Relaxed crystal structures

GeSi (P63mc), relaxed in r2SCAN:
{"group": "P6_3mc", "cell": {"a": 3.904, "c": 6.458}, "sites": [["Si", "2b", "1/3", "2/3", 0], ["Ge", "2b", "1/3", "2/3", 0.3738]]}

SnGeSi2 (I-42d), relaxed in r2SCAN:
{"group": "I-42d", "cell": {"a": 5.79, "c": 11.504}, "sites": [["Ge", "4a", 0, 0, 0], ["Sn", "4b", 0, 0, 0.5], ["Si", "8d", 0.2236, 0.25, 0.125]]}
